Relaxed surfaces of AlNiPt2 (P4/mmm)

Miller indices refer to the conventional cell with roughly a = 3.9 Å, c = 3.5 Å. A slab's termination, or an adsorbate's site, needn't be the most stable one. Unless it was free, the lattice is the bulk crystal's, which may come from another functional.

A (111) slab (4 Al, 4 Ni and 8 Pt atoms, net moment 2.5 μB), relaxed in RPBE:
16
Lattice="5.3667 0 0 2.4772 4.7608 0 0 0 20.859" pbc="T T F"
Ni 1.172 0.712 7.043
Al 5.119 3.107 7.052
Pt 3.843 0.717 7.224
Pt 2.41 3.078 7.224
Pt 5.627 1.777 9.26
Pt 4.173 4.171 9.26
Al 2.933 1.78 9.398
Ni 6.838 4.15 9.438
Ni 4.308 2.614 11.421
Al 0.369 0.224 11.461
Pt 3.042 0.227 11.599
Pt 1.606 2.594 11.599
Pt 4.826 1.287 13.635
Pt 3.369 3.687 13.635
Ni 2.13 1.293 13.816
Al 6.027 3.658 13.807

A (111) slab with H added as an adsorbate (4 Al, 1 H, 4 Ni and 8 Pt atoms, net moment 1.7 μB), relaxed in RPBE with the first 8 atoms held:
17
Lattice="5.3667 0 0 2.4772 4.7608 0 0 0 20.859" pbc="T T F"
Ni 1.172 0.712 5.793
Al 5.119 3.107 5.802
Pt 3.843 0.717 5.974
Pt 2.41 3.078 5.974
Pt 5.627 1.777 8.01
Pt 4.173 4.171 8.01
Al 2.933 1.78 8.148
Ni 6.838 4.15 8.188
Ni 4.304 2.618 10.2
Al 0.376 0.23 10.252
Pt 3.047 0.232 10.324
Pt 1.608 2.6 10.326
Pt 4.699 1.228 12.447
Ni 2.018 1.227 12.545
Pt 3.249 3.61 12.45
Al 5.89 3.582 12.504
H 0.663 0.407 13.422

A (111) slab with H added as an adsorbate (4 Al, 1 H, 4 Ni and 8 Pt atoms, net moment 1.3 μB), relaxed in RPBE with the first 8 atoms held:
17
Lattice="5.3667 0 0 2.4772 4.7608 0 0 0 20.859" pbc="T T F"
Ni 1.172 0.712 5.793
Al 5.119 3.107 5.802
Pt 3.843 0.717 5.974
Pt 2.41 3.078 5.974
Pt 5.627 1.777 8.01
Pt 4.173 4.171 8.01
Al 2.933 1.78 8.148
Ni 6.838 4.15 8.188
Al 0.358 0.217 10.191
Ni 4.312 2.617 10.173
Pt 3.056 0.235 10.358
Pt 1.619 2.603 10.358
Pt 5.06 1.404 12.435
Pt 3.581 3.841 12.435
Ni 2.321 1.408 12.598
Al 6.272 3.807 12.561
H 3.653 2.217 13.288

A (111) slab with OH added as an adsorbate (4 Al, 1 H, 4 Ni, 1 O and 8 Pt atoms, net moment 2.6 μB), relaxed in RPBE with the first 8 atoms held:
18
Lattice="5.3667 0 0 2.4772 4.7608 0 0 0 20.859" pbc="T T F"
Ni 1.172 0.712 5.793
Al 5.119 3.107 5.802
Pt 3.843 0.717 5.974
Pt 2.41 3.078 5.974
Pt 5.627 1.777 8.01
Pt 4.173 4.171 8.01
Al 2.933 1.78 8.148
Ni 6.838 4.15 8.188
Al 0.359 0.231 10.148
Ni 4.297 2.614 10.12
Pt 3.065 0.181 10.421
Pt 1.608 2.55 10.383
Pt 4.971 1.461 12.293
Pt 3.318 3.737 12.286
Ni 2.242 1.301 12.689
Al 6.121 3.744 12.751
O 5.539 4.735 14.194
H 4.847 4.321 14.74

A (111) slab with OH added as an adsorbate (4 Al, 1 H, 4 Ni, 1 O and 8 Pt atoms, net moment 2.8 μB), relaxed in RPBE with the first 8 atoms held:
18
Lattice="5.3667 0 0 2.4772 4.7608 0 0 0 20.859" pbc="T T F"
Ni 1.172 0.712 5.793
Al 5.119 3.107 5.802
Pt 3.843 0.717 5.974
Pt 2.41 3.078 5.974
Pt 5.627 1.777 8.01
Pt 4.173 4.171 8.01
Al 2.933 1.78 8.148
Ni 6.838 4.15 8.188
Ni 4.308 2.615 10.129
Al 0.371 0.225 10.151
Pt 3.056 0.213 10.388
Pt 1.6 2.613 10.388
Pt 4.968 1.375 12.292
Pt 3.513 3.773 12.292
Ni 2.292 1.391 12.57
Al 6.185 3.754 12.855
O 6.276 3.809 14.608
H 5.589 3.392 15.149
